Relaxed structures: Im-3m Ta(110) on Fm-3m CoSi2(110)

8 cells of Ta(110) on 3 of CoSi2(110), with [001] along [1-1-2]; the film is strained by −1.3% and −1.3% in the plane and +1.5% along its normal. The learned potential PET-MAD placed the film on the substrate, for up to three pairs of terminations. DFT then relaxed up to 6 Å on each side of the interface, with the rest of the substrate held and the rest of the film rigid, and the same atoms of each slab alone.

The interface (Co21Si42Ta40), relaxed in r2SCAN+rVV10:
103
Lattice="3.7533 5.3079 0 -7.5065 5.3079 0 0 0 35.84" pbc="T T F"
Co -0.004 0.003 6.552
Si -5.633 4.032 6.615
Si -1.88 4.032 6.615
Si 1.873 4.032 6.615
Co -3.758 5.311 6.552
Co -0.005 5.311 6.552
Si -5.633 6.587 6.621
Si -1.879 6.587 6.621
Si 1.874 6.587 6.621
Si 0 1.322 8.395
Co -1.877 2.657 8.421
Co 1.876 2.657 8.421
Si -3.753 3.993 8.395
Si 0 3.993 8.395
Si -3.753 6.63 8.395
Si 0 6.63 8.395
Co -1.877 7.964 8.421
Si -3.753 9.3 8.395
Co -0.002 0.001 10.262
Si -1.877 1.327 10.295
Si -5.63 3.986 10.296
Si -1.877 3.987 10.296
Si 1.876 3.987 10.296
Co -3.755 5.309 10.262
Co -0.002 5.309 10.262
Si -5.63 6.635 10.295
Si -1.877 6.635 10.295
Si 0 1.327 12.146
Co -1.877 2.654 12.146
Co 1.877 2.654 12.146
Si -3.753 3.981 12.146
Si 0 3.981 12.146
Si -3.753 6.635 12.146
Si 0 6.635 12.146
Co -1.877 7.962 12.146
Si -3.753 9.289 12.146
Si 1.869 3.95 14.047
Si -5.618 3.998 14.02
Si -1.874 3.981 14.015
Co -3.736 5.325 14.028
Co 0.001 5.306 14.022
Co 3.739 5.288 14.028
Si -5.639 6.615 14.018
Si 1.876 6.632 14.014
Si -1.867 6.664 14.046
Si -0.023 1.266 15.913
Co -1.875 2.651 15.891
Si -3.726 4.038 15.914
Si 0 3.992 15.893
Si 0.004 6.618 15.894
Si -3.719 6.652 15.898
Co -5.659 7.882 15.925
Co -1.843 8.036 15.926
Si -3.783 9.267 15.899
Si -1.887 1.365 17.74
Si -1.863 3.933 17.741
Si 1.769 3.867 17.741
Si -1.761 6.738 17.739
Co 3.616 5.226 17.811
Co 0.004 5.302 17.832
Co -3.61 5.387 17.812
Si -5.715 6.585 17.849
Si -5.539 4.021 17.852
Ta -3.318 2.606 19.833
Ta -0.422 2.678 19.83
Ta -1.477 5.296 19.985
Ta 1.49 5.3 19.985
Ta -5.106 7.955 20.049
Ta -6.97 5.339 20.101
Ta -4.275 5.252 20.102
Ta -2.386 7.945 20.051
Ta -1.39 1.337 22.338
Ta -2.348 3.947 22.339
Ta 0.453 3.974 22.318
Ta -0.439 6.617 22.319
Ta -5.158 3.953 22.402
Ta -6.087 6.638 22.402
Ta -3.255 6.611 22.403
Ta -4.238 9.288 22.402
Ta -3.277 2.641 24.703
Ta -0.462 2.641 24.703
Ta -7.03 5.295 24.703
Ta -4.215 5.295 24.703
Ta -1.4 5.295 24.703
Ta 1.415 5.295 24.703
Ta -5.153 7.949 24.703
Ta -2.338 7.949 24.703
Ta -1.4 1.314 27.094
Ta -5.153 3.968 27.094
Ta -2.338 3.968 27.094
Ta 0.477 3.968 27.094
Ta -6.091 6.622 27.094
Ta -3.276 6.622 27.094
Ta -0.461 6.622 27.094
Ta -4.215 9.276 27.094
Ta -3.276 2.639 29.336
Ta -0.461 2.639 29.336
Ta -7.029 5.293 29.336
Ta -4.214 5.293 29.336
Ta -1.399 5.293 29.336
Ta 1.416 5.293 29.336
Ta -5.153 7.947 29.336
Ta -2.338 7.947 29.336

The strained slab of Im-3m Ta(110) alone (Ta40), relaxed in r2SCAN+rVV10:
40
Lattice="3.7533 5.3079 0 -7.5065 5.3079 0 0 0 22.4" pbc="T T F"
Ta -3.271 2.625 6.587
Ta -0.456 2.625 6.587
Ta -7.024 5.279 6.587
Ta -4.209 5.279 6.587
Ta -1.394 5.279 6.587
Ta 1.42 5.279 6.587
Ta -5.148 7.933 6.587
Ta -2.333 7.933 6.587
Ta -1.394 1.298 8.854
Ta -5.147 3.952 8.854
Ta -2.332 3.952 8.854
Ta 0.483 3.952 8.854
Ta -6.085 6.606 8.854
Ta -3.271 6.606 8.854
Ta -0.456 6.606 8.854
Ta -4.209 9.26 8.854
Ta -3.271 2.625 11.201
Ta -0.456 2.625 11.201
Ta -7.024 5.279 11.201
Ta -4.209 5.279 11.201
Ta -1.394 5.279 11.201
Ta 1.421 5.279 11.201
Ta -5.147 7.933 11.201
Ta -2.332 7.933 11.201
Ta -1.394 1.297 13.592
Ta -5.147 3.951 13.592
Ta -2.332 3.951 13.592
Ta 0.483 3.951 13.592
Ta -6.085 6.605 13.592
Ta -3.271 6.605 13.592
Ta -0.456 6.605 13.592
Ta -4.209 9.259 13.592
Ta -3.27 2.623 15.834
Ta -0.455 2.623 15.834
Ta -7.023 5.277 15.834
Ta -4.208 5.277 15.834
Ta -1.393 5.277 15.834
Ta 1.422 5.277 15.834
Ta -5.147 7.931 15.834
Ta -2.332 7.931 15.834
